Relaxed structures: Pm-3n Nb3Ge(100) on Fd-3m La2Sn2O7(100)

2 cells of Nb3Ge(100) on 1 of La2Sn2O7(100), with [01-1] along [011]; the film is strained by +4.3% and +4.3% in the plane and −2.6% along its normal. The learned potential PET-MAD placed the film on the substrate, for up to three pairs of terminations. DFT then relaxed up to 6 Å on each side of the interface, with the rest of the substrate held and the rest of the film rigid, and the same atoms of each slab alone.

The interface (10 Ge, 14 La, 30 Nb, 49 O and 14 Sn atoms), relaxed in r2SCAN+rVV10:
117
Lattice="7.5693 0 0 0 7.5693 0 0 0 44.8" pbc="T T F"
Sn 3.788 1.858 7.219
La 7.564 5.153 7.248
O 3.788 7.557 7.779
O 7.568 7.235 8.009
O 2.194 2.33 8.258
O 5.38 2.328 8.262
O 1.998 5.298 8.302
O 5.567 5.295 8.303
O 0 3.703 9.047
La 1.86 7.494 9.345
La 5.706 7.495 9.35
Sn 1.9 3.805 9.689
Sn 5.671 3.805 9.692
O 3.785 3.799 10.494
O 3.782 7.556 10.813
O 1.6 2.229 10.983
O 5.968 2.231 10.984
O 1.589 5.351 11.014
O 5.979 5.352 11.011
O 7.565 0.002 11.372
Sn -0.001 1.875 12.245
La 3.782 1.855 12.209
La 3.783 5.716 12.233
Sn 0 5.702 12.267
O 0 3.785 13.13
O 1.554 1.554 13.608
O 6.015 1.554 13.608
O 3.785 3.785 13.608
O 1.554 6.015 13.608
O 6.015 6.015 13.608
O 3.785 0 14.086
Sn 1.892 0 14.946
Sn 5.677 0 14.946
La 1.892 3.785 14.946
La 5.677 3.785 14.946
O 0 0 15.806
O 2.23 1.554 16.284
O 5.339 1.554 16.284
O 0 3.785 16.284
O 2.23 6.015 16.284
O 5.339 6.015 16.284
O 3.785 3.785 16.762
La 0 1.892 17.622
Sn 3.785 1.892 17.622
La 0 5.677 17.622
Sn 3.785 5.677 17.622
O 3.785 0 18.482
O 0 0 18.96
O 2.23 2.23 18.96
O 5.339 2.23 18.96
O 2.23 5.339 18.96
O 5.339 5.339 18.96
O 0 3.785 19.438
La 1.931 0.036 20.233
Sn 1.901 3.781 20.241
La 5.646 0.043 20.259
Sn 5.675 3.777 20.265
O 3.781 3.732 21.177
O 1.56 2.245 21.592
O 5.965 2.209 21.628
O 1.628 5.348 21.611
O 6.02 5.343 21.618
O 3.769 0.109 21.759
O 7.53 7.545 22.089
Sn 7.55 1.883 22.841
La 3.826 5.602 22.81
Sn 0.076 5.647 22.884
La 3.61 1.954 23.139
O 7.482 3.748 23.6
O 1.507 1.426 24.136
O 6.134 5.971 24.306
O 5.858 1.589 24.403
O 1.508 6.014 24.375
O 3.865 4.161 24.709
O 3.795 7.155 24.768
Nb 5.612 7.451 25.445
La 6.176 3.758 25.537
Sn 1.097 0.084 25.61
Nb 3.123 5.57 26.001
Nb 7.176 0.044 27.93
Ge 4.528 1.143 27.874
Nb 1.613 2.002 27.904
Ge 0.862 4.75 27.878
Nb 5.22 5.925 27.973
Nb 3.61 3.745 28.051
Nb 2.546 6.721 28.758
Nb 6.456 2.992 28.918
Nb 5.406 0.136 30.317
Ge 0.674 1.082 30.34
Nb 3.434 2.038 30.297
Nb 7.276 5.812 30.29
Nb 1.632 3.876 30.356
Ge 4.451 4.884 30.405
Nb 6.325 2.936 31.529
Nb 2.536 6.754 31.506
Nb 7.254 0.126 32.797
Ge 4.426 1.08 32.798
Nb 1.602 2.041 32.8
Nb 3.469 3.911 32.797
Ge 0.641 4.865 32.798
Nb 5.386 5.826 32.8
Nb 6.316 2.974 34.076
Nb 2.531 6.759 34.076
Ge 0.637 1.085 35.202
Ge 4.422 4.87 35.202
Nb 5.381 0.129 35.307
Nb 3.469 2.038 35.309
Nb 1.596 3.913 35.307
Nb 7.253 5.822 35.309
Nb 6.326 2.971 36.72
Nb 2.542 6.756 36.72
Nb 7.326 0.18 37.609
Nb 1.547 1.976 37.608
Nb 3.542 3.965 37.609
Nb 5.332 5.761 37.608
Ge 4.431 1.08 37.696
Ge 0.646 4.865 37.696

The slab of Fd-3m La2Sn2O7(100) alone (14 La, 49 O and 14 Sn atoms), relaxed in r2SCAN+rVV10:
77
Lattice="7.5693 0 0 0 7.5693 0 0 0 32" pbc="T T F"
Sn 3.788 1.858 6.957
La 7.564 5.153 6.986
O 3.788 7.557 7.518
O 7.568 7.235 7.748
O 2.194 2.33 7.996
O 5.38 2.328 8.001
O 1.998 5.298 8.041
O 5.567 5.295 8.041
O 0 3.703 8.786
La 1.86 7.494 9.083
La 5.706 7.495 9.089
Sn 1.9 3.805 9.427
Sn 5.671 3.805 9.43
O 3.785 3.799 10.232
O 3.782 7.556 10.552
O 1.6 2.229 10.721
O 5.968 2.231 10.722
O 5.979 5.352 10.749
O 1.589 5.351 10.752
O 7.565 0.002 11.11
La 3.782 1.855 11.947
Sn -0.001 1.875 11.983
Sn 0 5.702 12.005
La 3.783 5.716 11.972
O 0 3.785 12.868
O 1.554 1.554 13.346
O 6.015 1.554 13.346
O 3.785 3.785 13.346
O 1.554 6.015 13.346
O 6.015 6.015 13.346
O 3.785 0 13.824
Sn 1.892 0 14.684
Sn 5.677 0 14.684
La 1.892 3.785 14.684
La 5.677 3.785 14.684
O 0 0 15.544
O 2.23 1.554 16.022
O 5.339 1.554 16.022
O 0 3.785 16.022
O 2.23 6.015 16.022
O 5.339 6.015 16.022
O 3.785 3.785 16.5
La 0 1.892 17.36
Sn 3.785 1.892 17.36
La 0 5.677 17.36
Sn 3.785 5.677 17.36
O 3.785 0 18.22
O 0 0 18.698
O 2.23 2.23 18.698
O 5.339 2.23 18.698
O 2.23 5.339 18.698
O 5.339 5.339 18.698
O 0 3.785 19.177
La 5.554 0 19.917
Sn 5.682 3.784 20.015
La 1.932 0 20.081
Sn 1.911 3.785 20.058
O 3.824 3.784 20.914
O 6.061 2.099 21.241
O 6.061 5.47 21.24
O 3.807 0 21.386
O 1.551 2.209 21.388
O 1.551 5.361 21.388
O 0.568 0 22.484
Sn 7.512 1.94 22.653
Sn 7.512 5.63 22.652
La 3.894 1.936 22.871
La 3.894 5.633 22.869
O 7.487 3.785 23.222
O 5.965 1.748 23.971
O 5.963 5.822 23.969
O 4.118 3.785 24.246
O 3.402 7.568 24.213
Sn 1.493 0 24.493
O 1.122 1.873 24.497
O 1.117 5.698 24.5
La 6.151 3.786 25.076

The strained slab of Pm-3n Nb3Ge(100) alone (10 Ge and 30 Nb atoms), relaxed in r2SCAN+rVV10:
40
Lattice="7.5693 0 0 0 7.5693 0 0 0 25.6" pbc="T T F"
Nb 6.587 2.715 7.242
Nb 1.933 7.364 7.242
Ge 4.256 1.25 8.389
Ge 0.472 5.037 8.399
Nb 7.108 0.315 8.597
Nb 1.405 2.19 8.599
Nb 3.337 4.114 8.553
Nb 5.176 5.959 8.555
Nb 6.089 3.211 9.568
Nb 2.425 6.862 9.568
Nb 5.219 0.273 10.931
Nb 3.294 2.232 10.931
Nb 1.452 4.075 10.934
Nb 7.061 6 10.933
Ge 0.471 1.253 11.015
Ge 4.257 5.037 10.982
Nb 6.154 3.137 12.197
Nb 2.356 6.937 12.197
Nb 7.082 0.295 13.424
Ge 4.254 1.249 13.425
Nb 1.43 2.21 13.427
Nb 3.298 4.08 13.424
Ge 0.469 5.034 13.425
Nb 5.215 5.995 13.427
Nb 6.144 3.143 14.704
Nb 2.359 6.928 14.704
Ge 0.465 1.254 15.83
Ge 4.25 5.039 15.83
Nb 5.209 0.297 15.935
Nb 3.297 2.207 15.936
Nb 1.424 4.082 15.935
Nb 7.082 5.991 15.936
Nb 6.154 3.14 17.347
Nb 2.37 6.924 17.347
Nb 7.155 0.349 18.236
Nb 1.375 2.145 18.236
Nb 3.37 4.134 18.236
Nb 5.16 5.93 18.236
Ge 4.259 1.249 18.323
Ge 0.475 5.034 18.323

The interface (10 Ge, 14 La, 30 Nb, 49 O and 14 Sn atoms), relaxed in r2SCAN+rVV10:
117
Lattice="7.5693 0 0 0 7.5693 0 0 0 46.08" pbc="T T F"
O 2.371 5.312 7.082
La 0.355 5.143 8.298
Sn 3.703 5.51 8.467
O 5.357 4.564 9.049
O 4.165 7.289 9.154
O 0.045 7.038 9.326
O 2.5 2.347 9.662
O 2.227 5.332 9.789
O 0.009 3.722 10.156
La 2.046 0.318 10.456
La 5.886 7.566 10.785
Sn 1.935 3.702 10.992
Sn 5.741 3.844 10.963
O 3.889 3.81 11.786
O 6.057 2.164 12.043
O 3.84 0.027 12.074
O 6.036 5.465 12.088
O 1.599 2.163 12.276
O 1.573 5.165 12.357
O 0.005 0 12.688
La 3.775 1.84 13.524
Sn 0.015 1.865 13.544
Sn 0.011 5.699 13.538
La 3.709 5.725 13.473
O 0 3.785 14.379
O 1.554 1.554 14.856
O 6.015 1.554 14.856
O 3.785 3.785 14.856
O 1.554 6.015 14.856
O 6.015 6.015 14.856
O 3.785 0 15.335
Sn 1.892 0 16.195
Sn 5.677 0 16.195
La 1.892 3.785 16.195
La 5.677 3.785 16.195
O 0 0 17.055
O 2.23 1.554 17.533
O 5.339 1.554 17.533
O 0 3.785 17.533
O 2.23 6.015 17.533
O 5.339 6.015 17.533
O 3.785 3.785 18.011
La 0 1.892 18.871
Sn 3.785 1.892 18.871
La 0 5.677 18.871
Sn 3.785 5.677 18.871
O 3.785 0 19.731
O 0 0 20.209
O 2.23 2.23 20.209
O 5.339 2.23 20.209
O 2.23 5.339 20.209
O 5.339 5.339 20.209
O 0 3.785 20.687
Sn 1.894 3.781 21.537
La 1.915 7.552 21.529
Sn 5.684 3.8 21.561
La 5.655 7.566 21.557
O 3.779 3.756 22.424
O 1.641 5.363 22.838
O 1.583 2.216 22.913
O 5.901 2.215 22.877
O 6.051 5.348 22.898
O 3.769 0.034 22.995
O 7.53 0.032 23.187
Sn 7.489 1.839 24.088
La 3.855 5.573 24.153
La 3.619 1.921 24.333
Sn 0.199 5.801 24.322
O 0.005 3.714 24.801
O 5.87 1.532 25.506
O 5.846 5.937 25.485
O 1.133 1.244 25.659
O 3.934 3.839 25.872
O 3.513 7.442 25.925
La 6.291 3.779 26.625
Sn 5.521 7.507 26.724
Nb 1.906 0.212 27.064
O 2.758 1.988 27.55
Nb 3.119 4.08 27.704
Nb 3.853 1.271 29.219
Ge 2.994 6.238 29.229
Nb 1.637 2.728 29.294
Nb 0.358 5.058 29.288
Nb 5.745 6.792 29.331
Ge 6.541 2.09 29.388
Nb 4.729 4.103 30.097
Nb 0.897 0.161 30.19
Nb 1.927 4.937 31.604
Nb 5.713 1.116 31.723
Ge 2.901 2.146 31.709
Nb 7.561 3.119 31.728
Ge 6.674 5.884 31.735
Nb 3.832 6.902 31.699
Nb 0.952 0.265 32.887
Nb 4.769 3.998 32.867
Nb 3.813 1.168 34.159
Ge 6.637 2.129 34.157
Nb 1.896 3.083 34.156
Nb 0.028 4.953 34.159
Ge 2.852 5.914 34.157
Nb 5.68 6.868 34.156
Nb 0.957 0.235 35.436
Nb 4.742 4.02 35.436
Ge 2.848 2.124 36.562
Ge 6.633 5.909 36.562
Nb 5.679 1.172 36.668
Nb 0.022 3.081 36.667
Nb 1.895 4.956 36.668
Nb 3.807 6.866 36.667
Nb 0.968 0.238 38.079
Nb 4.752 4.023 38.079
Nb 3.758 1.233 38.968
Nb 1.968 3.029 38.968
Nb 7.543 5.018 38.968
Nb 5.753 6.814 38.968
Ge 6.642 2.129 39.055
Ge 2.857 5.914 39.055

The slab of Fd-3m La2Sn2O7(100) alone (14 La, 49 O and 14 Sn atoms), relaxed in r2SCAN+rVV10:
77
Lattice="7.5693 0 0 0 7.5693 0 0 0 34.56" pbc="T T F"
O 2.371 5.312 6.834
La 0.355 5.143 8.049
Sn 3.703 5.51 8.218
O 5.357 4.564 8.8
O 4.165 7.289 8.905
O 0.045 7.038 9.078
O 2.5 2.347 9.413
O 2.227 5.332 9.541
O 0.009 3.722 9.907
La 2.046 0.318 10.207
La 5.886 7.566 10.537
Sn 1.935 3.702 10.744
Sn 5.741 3.844 10.714
O 3.889 3.81 11.537
O 3.84 0.027 11.826
O 6.057 2.164 11.795
O 6.036 5.465 11.839
O 1.599 2.163 12.027
O 1.573 5.165 12.109
O 0.005 0 12.44
La 3.709 5.725 13.224
La 3.775 1.84 13.276
Sn 0.015 1.865 13.295
Sn 0.011 5.699 13.29
O 0 3.785 14.13
O 1.554 1.554 14.608
O 6.015 1.554 14.608
O 3.785 3.785 14.608
O 1.554 6.015 14.608
O 6.015 6.015 14.608
O 3.785 0 15.086
Sn 1.892 0 15.946
Sn 5.677 0 15.946
La 1.892 3.785 15.946
La 5.677 3.785 15.946
O 0 0 16.806
O 2.23 1.554 17.284
O 5.339 1.554 17.284
O 0 3.785 17.284
O 2.23 6.015 17.284
O 5.339 6.015 17.284
O 3.785 3.785 17.762
La 0 1.892 18.622
Sn 3.785 1.892 18.622
La 0 5.677 18.622
Sn 3.785 5.677 18.622
O 3.785 0 19.482
O 0 0 19.96
O 2.23 2.23 19.96
O 5.339 2.23 19.96
O 2.23 5.339 19.96
O 5.339 5.339 19.96
O 0 3.785 20.438
La 1.941 0.01 21.293
La 5.626 0.071 21.336
Sn 1.92 3.767 21.272
Sn 5.653 3.769 21.277
O 3.783 3.778 22.126
O 1.621 2.191 22.55
O 6.185 2.209 22.461
O 5.892 5.314 22.719
O 3.757 7.519 22.745
O 1.617 5.296 22.77
O 7.537 7.462 23.029
Sn 0.074 1.849 23.824
Sn 7.507 5.612 23.848
La 3.785 5.48 24.025
La 3.463 1.732 24.37
O 0.044 3.778 24.658
O 6.011 1.55 25.028
O 1.42 1.269 25.157
O 4.289 3.744 25.493
O 4.074 7.187 25.66
O 6.793 6.002 25.759
Sn 5.848 0.079 26.35
La 6.2 3.436 26.522
O 6.044 1.395 27.74

The interface (10 Ge, 14 La, 30 Nb, 49 O and 14 Sn atoms), relaxed in r2SCAN+rVV10:
117
Lattice="7.5693 0 0 0 7.5693 0 0 0 48" pbc="T T F"
O 2.099 5.888 7.321
O 5.457 5.877 7.313
La 7.564 5.438 8.159
Sn 3.781 5.92 8.331
O 3.782 0.034 9.513
O 7.566 7.157 9.666
O 2.341 5.162 9.802
O 5.231 5.166 9.801
O 0 3.719 10.254
La 1.871 7.433 10.886
La 5.694 7.432 10.886
Sn 1.823 3.87 11.193
Sn 5.745 3.87 11.191
O 3.784 3.662 11.921
O 1.549 2.185 12.282
O 6.021 2.187 12.282
O 3.783 7.54 12.392
O 1.559 5.381 12.476
O 6.011 5.38 12.475
O 7.566 0.009 12.908
Sn 0 1.873 13.715
La 3.784 1.853 13.689
La 3.785 5.713 13.749
Sn 0 5.726 13.781
O 0 3.785 14.591
O 1.554 1.554 15.069
O 6.015 1.554 15.069
O 3.785 3.785 15.069
O 1.554 6.015 15.069
O 6.015 6.015 15.069
O 3.785 0 15.547
Sn 1.892 0 16.407
Sn 5.677 0 16.407
La 1.892 3.785 16.407
La 5.677 3.785 16.407
O 0 0 17.267
O 2.23 1.554 17.745
O 5.339 1.554 17.745
O 0 3.785 17.745
O 2.23 6.015 17.745
O 5.339 6.015 17.745
O 3.785 3.785 18.223
La 0 1.892 19.083
Sn 3.785 1.892 19.083
La 0 5.677 19.083
Sn 3.785 5.677 19.083
O 3.785 0 19.943
O 0 0 20.421
O 2.23 2.23 20.421
O 5.339 2.23 20.421
O 2.23 5.339 20.421
O 5.339 5.339 20.421
O 0 3.785 20.899
Sn 5.653 3.789 21.738
La 5.643 7.562 21.747
Sn 1.919 3.781 21.76
La 1.928 7.558 21.776
O 3.791 3.784 22.578
O 3.804 0.005 23.082
O 5.958 2.224 23.066
O 1.608 5.342 23.123
O 6.021 5.326 23.102
O 1.613 2.205 23.156
O 0.023 0.006 23.563
Sn 7.505 1.919 24.295
Sn 7.566 5.633 24.399
La 3.836 5.622 24.517
La 3.82 1.903 24.579
O 0.164 3.716 25.203
O 4.229 3.788 25.709
O 6.194 1.508 25.811
O 6.145 5.922 25.908
O 3.835 7.527 25.921
Sn 5.522 7.53 27.018
La 6.072 3.68 27.079
O 4.358 2.19 28.057
O 7.076 4.992 28.925
Nb 3.486 3.098 29.579
Nb 5.155 1.046 29.67
Ge 0.412 2.016 29.665
Ge 3.985 5.827 29.699
Nb 7.169 6.934 29.67
Nb 1.38 4.917 29.773
Nb 6.085 4.019 30.607
Nb 2.315 0.267 30.707
Nb 1.464 3.124 32.005
Nb 5.3 6.853 32.01
Nb 7.077 1.171 32.124
Ge 4.273 2.142 32.084
Nb 3.321 4.918 32.144
Ge 0.525 5.95 32.127
Nb 2.402 0.244 33.28
Nb 6.193 4.042 33.257
Nb 5.271 1.206 34.546
Ge 0.533 2.17 34.545
Nb 3.356 3.128 34.544
Nb 1.486 4.991 34.546
Ge 4.318 5.954 34.545
Nb 7.141 6.913 34.544
Nb 2.424 0.274 35.804
Nb 6.209 4.059 35.804
Ge 4.313 2.168 36.969
Ge 0.528 5.953 36.969
Nb 7.133 1.205 37.077
Nb 1.497 3.136 37.079
Nb 3.349 4.99 37.077
Nb 5.282 6.921 37.079
Nb 2.425 0.279 38.378
Nb 6.21 4.063 38.378
Nb 5.234 1.248 39.452
Nb 3.402 3.087 39.457
Nb 1.449 5.032 39.452
Nb 7.187 6.872 39.457
Ge 0.527 2.166 39.565
Ge 4.312 5.951 39.565
Nb 2.423 0.268 40.712
Nb 6.207 4.053 40.712

The slab of Fd-3m La2Sn2O7(100) alone (14 La, 49 O and 14 Sn atoms), relaxed in r2SCAN+rVV10:
77
Lattice="7.5693 0 0 0 7.5693 0 0 0 34.56" pbc="T T F"
O 2.099 5.888 6.86
O 5.457 5.877 6.852
La 7.564 5.438 7.698
Sn 3.781 5.92 7.87
O 3.782 0.034 9.052
O 7.566 7.157 9.204
O 2.341 5.162 9.341
O 5.231 5.166 9.34
O 0 3.719 9.793
La 1.871 7.433 10.424
La 5.694 7.432 10.425
Sn 1.823 3.87 10.732
Sn 5.745 3.87 10.73
O 3.784 3.662 11.46
O 1.549 2.185 11.821
O 6.021 2.187 11.821
O 3.783 7.54 11.931
O 1.559 5.381 12.015
O 6.011 5.38 12.014
O 7.566 0.009 12.447
La 3.784 1.853 13.228
Sn 0 1.873 13.254
Sn 0 5.726 13.32
La 3.785 5.713 13.287
O 0 3.785 14.129
O 1.554 1.554 14.608
O 6.015 1.554 14.608
O 3.785 3.785 14.608
O 1.554 6.015 14.608
O 6.015 6.015 14.608
O 3.785 0 15.086
Sn 1.892 0 15.946
Sn 5.677 0 15.946
La 1.892 3.785 15.946
La 5.677 3.785 15.946
O 0 0 16.806
O 2.23 1.554 17.284
O 5.339 1.554 17.284
O 0 3.785 17.284
O 2.23 6.015 17.284
O 5.339 6.015 17.284
O 3.785 3.785 17.762
La 0 1.892 18.622
Sn 3.785 1.892 18.622
La 0 5.677 18.622
Sn 3.785 5.677 18.622
O 3.785 0 19.482
O 0 0 19.96
O 2.23 2.23 19.96
O 5.339 2.23 19.96
O 2.23 5.339 19.96
O 5.339 5.339 19.96
O 0 3.785 20.438
Sn 5.627 3.785 21.246
La 1.932 0 21.338
La 5.634 0 21.268
Sn 1.913 3.785 21.314
O 3.776 3.785 22.121
O 3.815 0 22.635
O 5.975 2.231 22.555
O 5.975 5.339 22.554
O 1.597 2.232 22.739
O 1.596 5.338 22.739
O 0.128 0 23.098
Sn 7.482 1.953 23.833
Sn 7.482 5.616 23.833
La 3.918 1.906 24.135
La 3.918 5.664 24.135
O 0.057 3.785 24.744
O 6.207 1.448 25.238
O 6.206 6.122 25.238
O 4.168 3.785 25.355
O 3.762 0 25.507
Sn 5.426 0.001 26.704
La 5.921 3.785 26.835
O 5.439 1.692 27.696
O 5.439 5.877 27.694

The strained slab of Pm-3n Nb3Ge(100) alone (10 Ge and 30 Nb atoms), relaxed in r2SCAN+rVV10:
40
Lattice="7.5693 0 0 0 7.5693 0 0 0 25.6" pbc="T T F"
Ge 0.577 2.055 7.28
Ge 4.362 5.84 7.283
Nb 5.252 1.169 7.366
Nb 3.471 2.939 7.368
Nb 1.46 4.947 7.367
Nb 7.263 6.729 7.368
Nb 2.472 0.16 8.221
Nb 6.252 3.949 8.221
Nb 7.176 1.083 9.703
Nb 1.562 3.039 9.693
Nb 3.393 4.868 9.705
Nb 5.346 6.823 9.696
Ge 4.374 2.064 9.769
Ge 0.59 5.849 9.77
Nb 2.479 0.17 10.907
Nb 6.263 3.956 10.907
Nb 5.328 1.102 12.165
Ge 0.59 2.066 12.164
Nb 3.413 3.024 12.162
Nb 1.543 4.887 12.165
Ge 4.374 5.85 12.164
Nb 7.197 6.809 12.162
Nb 2.481 0.17 13.423
Nb 6.265 3.955 13.423
Ge 4.369 2.064 14.588
Ge 0.585 5.849 14.588
Nb 7.19 1.101 14.696
Nb 1.554 3.033 14.698
Nb 3.405 4.886 14.696
Nb 5.338 6.817 14.698
Nb 2.482 0.175 15.996
Nb 6.267 3.959 15.996
Nb 5.291 1.144 17.071
Nb 3.459 2.983 17.075
Nb 1.506 4.928 17.071
Nb 7.243 6.768 17.075
Ge 0.584 2.062 17.183
Ge 4.368 5.847 17.183
Nb 2.479 0.164 18.33
Nb 6.264 3.949 18.33
